Relaxed structures from a DFT study of the Ir adatom on fcc Ir(311)

They can include metastable forms and reference structures, such as a clean host or a free molecule. Learned potentials proposed many of the starting structures, and made any amorphous part.

A slab (Ir166), relaxed in r2SCAN with the first 90 atoms held:
166
Lattice="-6.797 13.5259 0 -13.5941 0 0 0 0 27" pbc="T T F"
Ir -12.235 2.049 6.5
Ir -9.516 2.049 6.5
Ir -6.797 2.049 6.5
Ir -4.078 2.049 6.5
Ir -1.359 2.049 6.5
Ir -16.313 6.558 6.5
Ir -13.594 6.558 6.5
Ir -10.875 6.558 6.5
Ir -8.156 6.558 6.5
Ir -5.438 6.558 6.5
Ir -17.672 11.067 6.5
Ir -14.954 11.067 6.5
Ir -12.235 11.067 6.5
Ir -9.516 11.067 6.5
Ir -6.797 11.067 6.5
Ir -13.594 4.099 7.659
Ir -10.875 4.099 7.659
Ir -8.156 4.099 7.659
Ir -5.438 4.099 7.659
Ir -2.719 4.099 7.659
Ir -17.672 8.607 7.659
Ir -14.954 8.607 7.659
Ir -12.235 8.607 7.659
Ir -9.516 8.607 7.659
Ir -6.797 8.607 7.659
Ir -19.032 13.116 7.659
Ir -16.313 13.116 7.659
Ir -13.594 13.116 7.659
Ir -10.875 13.116 7.659
Ir -8.156 13.116 7.659
Ir -13.594 1.639 8.819
Ir -10.875 1.639 8.819
Ir -8.156 1.639 8.819
Ir -5.438 1.639 8.819
Ir -2.719 1.639 8.819
Ir -14.954 6.148 8.819
Ir -12.235 6.148 8.819
Ir -9.516 6.148 8.819
Ir -6.797 6.148 8.819
Ir -4.078 6.148 8.819
Ir -16.313 10.657 8.819
Ir -13.594 10.657 8.819
Ir -10.875 10.657 8.819
Ir -8.156 10.657 8.819
Ir -5.438 10.657 8.819
Ir -14.954 3.689 9.978
Ir -12.235 3.689 9.978
Ir -9.516 3.689 9.978
Ir -6.797 3.689 9.978
Ir -4.078 3.689 9.978
Ir -16.313 8.197 9.978
Ir -13.594 8.197 9.978
Ir -10.875 8.197 9.978
Ir -8.156 8.197 9.978
Ir -5.438 8.197 9.978
Ir -17.672 12.706 9.978
Ir -14.954 12.706 9.978
Ir -12.235 12.706 9.978
Ir -9.516 12.706 9.978
Ir -6.797 12.706 9.978
Ir -12.235 1.23 11.137
Ir -9.516 1.23 11.137
Ir -6.797 1.23 11.137
Ir -4.078 1.23 11.137
Ir -1.359 1.23 11.137
Ir -16.313 5.738 11.137
Ir -13.594 5.738 11.137
Ir -10.875 5.738 11.137
Ir -8.156 5.738 11.137
Ir -5.438 5.738 11.137
Ir -17.672 10.247 11.137
Ir -14.954 10.247 11.137
Ir -12.235 10.247 11.137
Ir -9.516 10.247 11.137
Ir -6.797 10.247 11.137
Ir -13.594 3.279 12.296
Ir -10.875 3.279 12.296
Ir -8.156 3.279 12.296
Ir -5.438 3.279 12.296
Ir -2.719 3.279 12.296
Ir -14.954 7.788 12.296
Ir -12.235 7.788 12.296
Ir -9.516 7.788 12.296
Ir -6.797 7.788 12.296
Ir -4.078 7.788 12.296
Ir -19.032 12.296 12.296
Ir -16.313 12.296 12.296
Ir -13.594 12.296 12.296
Ir -10.875 12.296 12.296
Ir -8.156 12.296 12.296
Ir -13.594 0.819 13.469
Ir -10.874 0.824 13.466
Ir -8.156 0.823 13.466
Ir -5.439 0.824 13.466
Ir -2.719 0.819 13.469
Ir -14.954 5.333 13.473
Ir -12.232 5.328 13.469
Ir -9.516 5.332 13.467
Ir -6.797 5.332 13.467
Ir -4.081 5.328 13.469
Ir -16.312 9.84 13.468
Ir -13.595 9.84 13.468
Ir -10.877 9.841 13.472
Ir -8.156 9.84 13.47
Ir -5.436 9.841 13.472
Ir -14.954 2.868 14.604
Ir -12.236 2.863 14.621
Ir -9.513 2.871 14.611
Ir -6.799 2.871 14.611
Ir -4.077 2.863 14.621
Ir -16.311 7.369 14.625
Ir -13.595 7.369 14.626
Ir -10.875 7.377 14.615
Ir -8.156 7.38 14.617
Ir -5.438 7.377 14.615
Ir -17.673 11.887 14.622
Ir -14.953 11.886 14.619
Ir -12.233 11.887 14.622
Ir -9.517 11.889 14.619
Ir -6.796 11.889 14.619
Ir -12.232 0.435 15.744
Ir -9.512 0.443 15.742
Ir -6.801 0.443 15.742
Ir -4.081 0.435 15.744
Ir -1.359 0.426 15.727
Ir -10.874 4.949 15.747
Ir -5.439 4.949 15.747
Ir -8.156 4.955 15.737
Ir -17.671 9.448 15.742
Ir -12.236 9.448 15.741
Ir -14.953 9.456 15.745
Ir -9.515 9.468 15.747
Ir -6.798 9.468 15.747
Ir -13.593 4.932 15.751
Ir -2.72 4.932 15.751
Ir -13.535 2.449 16.994
Ir -10.864 2.441 17.014
Ir -8.157 2.431 17.031
Ir -5.449 2.441 17.014
Ir -2.778 2.449 16.994
Ir -14.954 6.916 17.021
Ir -12.235 6.94 17.03
Ir -9.516 6.944 17.026
Ir -6.797 6.944 17.026
Ir -4.078 6.941 17.029
Ir -16.316 11.443 17.027
Ir -13.591 11.443 17.027
Ir -19.035 11.454 17.033
Ir -10.872 11.454 17.034
Ir -8.156 11.464 17.012
Ir -12.206 4.484 17.941
Ir -9.507 4.461 17.918
Ir -6.806 4.46 17.917
Ir -4.107 4.484 17.941
Ir -16.31 8.956 17.919
Ir -13.597 8.956 17.919
Ir -10.877 8.963 17.92
Ir -8.156 8.963 17.918
Ir -5.436 8.963 17.92
Ir -17.666 13.47 17.922
Ir -14.953 13.465 17.915
Ir -12.241 13.47 17.922
Ir -14.953 4.424 17.965
Ir -9.525 13.497 17.966
Ir -6.788 13.497 17.965
Ir -1.359 1.94 19.007

A slab (Ir166), relaxed in r2SCAN with the first 90 atoms held:
166
Lattice="-6.797 13.5259 0 -13.5941 0 0 0 0 27" pbc="T T F"
Ir -12.235 2.049 6.5
Ir -9.516 2.049 6.5
Ir -6.797 2.049 6.5
Ir -4.078 2.049 6.5
Ir -1.359 2.049 6.5
Ir -16.313 6.558 6.5
Ir -13.594 6.558 6.5
Ir -10.875 6.558 6.5
Ir -8.156 6.558 6.5
Ir -5.438 6.558 6.5
Ir -17.672 11.067 6.5
Ir -14.954 11.067 6.5
Ir -12.235 11.067 6.5
Ir -9.516 11.067 6.5
Ir -6.797 11.067 6.5
Ir -13.594 4.099 7.659
Ir -10.875 4.099 7.659
Ir -8.156 4.099 7.659
Ir -5.438 4.099 7.659
Ir -2.719 4.099 7.659
Ir -17.672 8.607 7.659
Ir -14.954 8.607 7.659
Ir -12.235 8.607 7.659
Ir -9.516 8.607 7.659
Ir -6.797 8.607 7.659
Ir -19.032 13.116 7.659
Ir -16.313 13.116 7.659
Ir -13.594 13.116 7.659
Ir -10.875 13.116 7.659
Ir -8.156 13.116 7.659
Ir -13.594 1.639 8.819
Ir -10.875 1.639 8.819
Ir -8.156 1.639 8.819
Ir -5.438 1.639 8.819
Ir -2.719 1.639 8.819
Ir -14.954 6.148 8.819
Ir -12.235 6.148 8.819
Ir -9.516 6.148 8.819
Ir -6.797 6.148 8.819
Ir -4.078 6.148 8.819
Ir -16.313 10.657 8.819
Ir -13.594 10.657 8.819
Ir -10.875 10.657 8.819
Ir -8.156 10.657 8.819
Ir -5.438 10.657 8.819
Ir -14.954 3.689 9.978
Ir -12.235 3.689 9.978
Ir -9.516 3.689 9.978
Ir -6.797 3.689 9.978
Ir -4.078 3.689 9.978
Ir -16.313 8.197 9.978
Ir -13.594 8.197 9.978
Ir -10.875 8.197 9.978
Ir -8.156 8.197 9.978
Ir -5.438 8.197 9.978
Ir -17.672 12.706 9.978
Ir -14.954 12.706 9.978
Ir -12.235 12.706 9.978
Ir -9.516 12.706 9.978
Ir -6.797 12.706 9.978
Ir -12.235 1.23 11.137
Ir -9.516 1.23 11.137
Ir -6.797 1.23 11.137
Ir -4.078 1.23 11.137
Ir -1.359 1.23 11.137
Ir -16.313 5.738 11.137
Ir -13.594 5.738 11.137
Ir -10.875 5.738 11.137
Ir -8.156 5.738 11.137
Ir -5.438 5.738 11.137
Ir -17.672 10.247 11.137
Ir -14.954 10.247 11.137
Ir -12.235 10.247 11.137
Ir -9.516 10.247 11.137
Ir -6.797 10.247 11.137
Ir -13.594 3.279 12.296
Ir -10.875 3.279 12.296
Ir -8.156 3.279 12.296
Ir -5.438 3.279 12.296
Ir -2.719 3.279 12.296
Ir -14.954 7.788 12.296
Ir -12.235 7.788 12.296
Ir -9.516 7.788 12.296
Ir -6.797 7.788 12.296
Ir -4.078 7.788 12.296
Ir -19.032 12.296 12.296
Ir -16.313 12.296 12.296
Ir -13.594 12.296 12.296
Ir -10.875 12.296 12.296
Ir -8.156 12.296 12.296
Ir -13.594 0.83 13.485
Ir -10.873 0.824 13.464
Ir -8.156 0.822 13.465
Ir -5.438 0.823 13.465
Ir -2.721 0.824 13.464
Ir -14.955 5.332 13.463
Ir -12.233 5.332 13.463
Ir -9.516 5.33 13.464
Ir -6.797 5.332 13.469
Ir -4.078 5.33 13.464
Ir -13.594 9.829 13.473
Ir -8.157 9.839 13.472
Ir -5.437 9.839 13.472
Ir -16.316 9.85 13.476
Ir -10.872 9.85 13.476
Ir -14.942 2.862 14.623
Ir -12.247 2.862 14.623
Ir -9.512 2.867 14.607
Ir -6.797 2.873 14.603
Ir -4.082 2.867 14.607
Ir -16.309 7.367 14.626
Ir -13.594 7.366 14.633
Ir -10.879 7.367 14.626
Ir -8.156 7.378 14.611
Ir -5.438 7.378 14.611
Ir -17.673 11.892 14.621
Ir -14.951 11.886 14.624
Ir -12.237 11.887 14.624
Ir -9.515 11.892 14.621
Ir -6.797 11.89 14.623
Ir -12.24 0.444 15.734
Ir -9.511 0.439 15.736
Ir -6.797 0.449 15.748
Ir -4.083 0.439 15.736
Ir -1.354 0.444 15.734
Ir -8.163 4.949 15.736
Ir -5.431 4.949 15.736
Ir -17.669 9.453 15.746
Ir -9.519 9.453 15.746
Ir -6.797 9.47 15.747
Ir -13.594 4.892 15.755
Ir -10.9 4.92 15.762
Ir -2.694 4.92 15.762
Ir -14.952 9.458 15.752
Ir -12.236 9.458 15.752
Ir -10.854 2.445 16.965
Ir -8.147 2.447 17.014
Ir -5.447 2.447 17.014
Ir -2.74 2.445 16.964
Ir -14.954 6.913 17.022
Ir -12.234 6.913 17.021
Ir -9.512 6.937 17.023
Ir -6.797 6.94 17.029
Ir -4.082 6.937 17.022
Ir -19.028 11.458 17.02
Ir -16.321 11.457 17.034
Ir -13.594 11.458 17.023
Ir -10.867 11.457 17.034
Ir -8.16 11.458 17.019
Ir -10.898 0.002 17.943
Ir -2.696 0.002 17.944
Ir -14.905 4.386 17.922
Ir -12.284 4.385 17.922
Ir -9.488 4.481 17.929
Ir -6.797 4.475 17.917
Ir -4.106 4.481 17.929
Ir -16.305 8.95 17.919
Ir -13.594 8.948 17.921
Ir -10.883 8.949 17.919
Ir -8.16 8.96 17.915
Ir -5.435 8.96 17.915
Ir -14.954 13.479 17.921
Ir -12.235 13.479 17.921
Ir -6.797 13.517 17.919
Ir -12.366 2.021 18.908
Ir -1.228 2.022 18.908
